Relaxed crystal structures

Be2Ge2AsP3 (C2), relaxed in r2SCAN+rVV10:
{"group": "C2", "cell": {"a": 11.712, "b": 5.226, "c": 5.231, "beta": 116.48}, "sites": [["Be", "4c", 0.1284, 0, 0.8699], ["Ge", "4c", 0.1264, 0.5132, 0.3815], ["As", "2a", 0, 0.2262, 0], ["P", "2b", 0, 0.7842, 0.5], ["P", "4c", 0.2499, 0.2573, 0.7741]]}

Ga4GeSb2Se (I-42m), relaxed in r2SCAN+rVV10:
{"group": "I-42m", "cell": {"a": 5.928, "c": 11.848}, "sites": [["Ga", "8i", 0.2395, 0.2395, 0.1181], ["Ge", "2a", 0, 0, 0], ["Sb", "4d", 0, 0.5, 0.25], ["Se", "2b", 0, 0, 0.5]]}

Ga4GeSb2Se (I-4), relaxed in r2SCAN+rVV10:
{"group": "I-4", "cell": {"a": 5.944, "c": 11.736}, "sites": [["Ga", "8g", 0.2293, 0.2414, 0.1187], ["Ge", "2a", 0, 0, 0], ["Sb", "2b", 0, 0, 0.5], ["Se", "2c", 0, 0.5, 0.25], ["Sb", "2d", 0, 0.5, 0.75]]}
